Relaxed surfaces of Ca5YPbBiCO (Pmmm)

Miller indices refer to the conventional cell with roughly a = 6.9 Å, b = 6.9 Å, c = 4.8 Å. A slab's termination, or an adsorbate's site, needn't be the most stable one. Unless it was free, the lattice is the bulk crystal's, which may come from another functional.

A (001) slab (3 Bi, 3 C, 15 Ca, 3 O, 3 Pb and 3 Y atoms), relaxed in r2SCAN with the first 10 atoms held:
30
Lattice="6.9334 0 0 0 6.9472 0 0 0 27.5695" pbc="T T F"
C 0 0 12.558
Ca 1.699 1.77 12.558
Ca 5.234 1.77 12.558
O 3.467 3.474 12.558
Ca 1.699 5.177 12.558
Ca 5.234 5.177 12.558
Y 0 0 15.012
Bi 3.467 0 15.012
Pb 0 3.474 15.012
Ca 3.467 3.474 15.012
Ca 1.735 1.74 7.62
Ca 5.198 1.74 7.62
Ca 1.735 5.208 7.62
Ca 5.198 5.208 7.62
C 0 0 7.781
O 3.467 3.474 7.831
Pb 0 3.474 10.014
Y 0 0 10.092
Bi 3.467 0 10.078
Ca 3.467 3.474 10.108
O 3.467 3.474 17.376
C 0 0 17.51
Ca 1.75 1.771 17.493
Ca 5.183 1.771 17.493
Ca 1.75 5.176 17.493
Ca 5.183 5.176 17.493
Y 0 0 19.795
Bi 3.467 0 19.801
Pb 0 3.474 19.777
Ca 3.467 3.474 20.035

A (100) slab (2 Bi, 2 C, 10 Ca, 2 O, 2 Pb and 2 Y atoms), relaxed in r2SCAN with the first 8 atoms held:
20
Lattice="4.9078 0 0 0 6.9334 0 0 0 29.1945" pbc="T T F"
C 0 0 12.827
Y 2.454 0 12.827
Bi 2.454 3.467 12.827
Ca 0 1.699 14.597
Ca 0 5.234 14.597
Pb 2.454 0 16.301
O 0 3.467 16.301
Ca 2.454 3.467 16.301
Ca 0 1.495 8.012
Ca 2.454 3.595 9.334
Pb 2.454 0.141 9.405
O 0 3.307 9.383
Ca 0 5.375 10.833
Ca 0 1.841 11.204
Ca 0 5.267 17.914
Ca 0 1.767 18.137
Bi 2.454 3.454 19.616
Y 2.454 0.078 19.749
C 0 6.712 19.85
Ca 0 4.768 21.153

A (110) slab (3 Bi, 3 C, 15 Ca, 3 O, 3 Pb and 3 Y atoms), relaxed in r2SCAN with the first 10 atoms held:
30
Lattice="4.9078 0 0 0 9.8151 0 0 0 27.6169" pbc="T T F"
Bi 2.454 2.468 12.558
Ca 0 4.97 12.558
Pb 2.454 7.376 12.558
Ca 0 9.782 12.558
C 0 0.019 15.012
Y 2.454 0.019 15.012
O 0 4.927 15.012
Ca 2.454 4.927 15.012
Ca 0 7.381 14.964
Ca 0 2.473 15.059
Ca 0 4.968 7.527
Ca 0 0.013 7.6
Pb 2.454 2.513 7.824
Bi 2.454 7.459 7.781
Y 2.454 4.988 10.022
O 0 0.028 10.084
Ca 2.454 0.003 10.075
Ca 0 2.45 10.062
C 0 4.92 10.05
Ca 0 7.42 10.078
Ca 0 0.009 17.473
Ca 0 4.966 17.491
Bi 2.454 7.375 17.472
Pb 2.454 2.496 17.562
O 0 0.006 19.809
Ca 0 2.479 19.855
C 0 4.95 19.918
Y 2.454 5.05 19.901
Ca 2.454 9.787 19.872
Ca 0 7.449 20.258

A (120) slab (4 Bi, 4 C, 20 Ca, 4 O, 4 Pb and 4 Y atoms), relaxed in r2SCAN with the first 15 atoms held:
40
Lattice="4.9078 0 0 0 15.5283 0 0 0 28.4679" pbc="T T F"
Ca 0 3.946 12.272
Ca 0 11.68 12.333
Bi 2.454 1.573 13.063
C 0 9.337 13.063
Y 2.454 9.337 13.063
Ca 0 6.994 13.793
Ca 0 14.728 13.854
O 0 4.681 14.614
Ca 2.454 4.681 14.614
Pb 2.454 12.445 14.614
Ca 0 2.367 15.435
Ca 0 10.162 15.374
C 0 0.025 16.165
Y 2.454 0.025 16.165
Bi 2.454 7.789 16.165
Ca 0 1.688 7.695
Pb 2.454 15.451 8.631
Ca 0 13.146 9.149
Ca 0 5.383 9.318
C 0 3.084 9.747
Y 2.454 2.889 10.008
Bi 2.454 10.954 10.089
Ca 0 8.764 10.691
Ca 0 0.639 10.776
Pb 2.454 6.184 11.44
Ca 2.454 13.891 11.524
O 0 13.968 11.508
Ca 0 5.484 16.91
Ca 0 13.193 17.067
O 0 10.792 17.596
Pb 2.454 3.232 17.73
Ca 2.454 11.105 17.758
Ca 0 0.651 18.592
Ca 0 8.705 18.576
Y 2.454 6.274 19.114
Bi 2.454 14.06 19.126
C 0 6.3 19.235
Ca 0 3.828 19.879
O 0 1.745 20.606
Ca 2.454 1.282 20.727

A (010) slab (2 Bi, 2 C, 10 Ca, 2 O, 2 Pb and 2 Y atoms), relaxed in r2SCAN with the first 10 atoms held:
20
Lattice="4.9078 0 0 0 6.9472 0 0 0 27.3996" pbc="T T F"
Ca 0 1.77 11.049
Ca 0 5.177 11.049
Bi 2.454 0 12.816
O 0 3.474 12.816
Ca 2.454 3.474 12.816
Ca 0 1.77 14.583
Ca 0 5.177 14.583
C 0 0 16.283
Y 2.454 0 16.283
Pb 2.454 3.474 16.283
Ca 0 1.733 7.651
Ca 0 5.215 7.651
C 0 0 9.261
Pb 2.454 3.474 9.264
Y 2.454 0 9.427
Ca 0 1.722 18.242
Ca 0 5.226 18.242
Bi 2.454 0 19.573
O 0 3.474 19.558
Ca 2.454 3.474 19.955

A (210) slab (4 Bi, 4 C, 20 Ca, 4 O, 4 Pb and 4 Y atoms), relaxed in r2SCAN with the first 12 atoms held:
40
Lattice="4.9078 0 0 0 15.5098 0 0 0 27.7826" pbc="T T F"
Ca 0 3.911 12.278
Ca 0 11.696 12.338
C 0 6.224 13.1
Y 2.454 6.224 13.1
Pb 2.454 13.979 13.1
Ca 0 0.751 13.861
Ca 0 8.536 13.921
Bi 2.454 3.124 14.652
O 0 10.879 14.652
Ca 2.454 10.879 14.652
Ca 0 5.497 15.444
Ca 0 13.222 15.384
Ca 0 13.632 7.758
Ca 2.454 7.472 8.451
Bi 2.454 0.068 8.591
O 0 7.899 8.673
Ca 0 2.492 9.183
Ca 0 10.04 9.207
C 0 12.477 9.853
Pb 2.454 4.609 10.079
Y 2.454 12.553 10.082
Ca 0 6.779 10.627
Ca 0 14.847 10.838
O 0 1.602 11.519
Ca 2.454 1.66 11.523
Bi 2.454 9.38 11.569
Y 2.454 0.098 16.216
Pb 2.454 7.736 16.238
C 0 0.004 16.252
Ca 0 10.009 16.932
Ca 0 2.429 17.136
O 0 4.756 17.609
Ca 2.454 4.54 17.828
Bi 2.454 12.314 17.871
Ca 0 6.833 18.583
Ca 0 14.89 18.613
Y 2.454 9.161 19.115
Pb 2.454 1.52 19.178
C 0 9.288 19.324
Ca 0 11.467 20.016
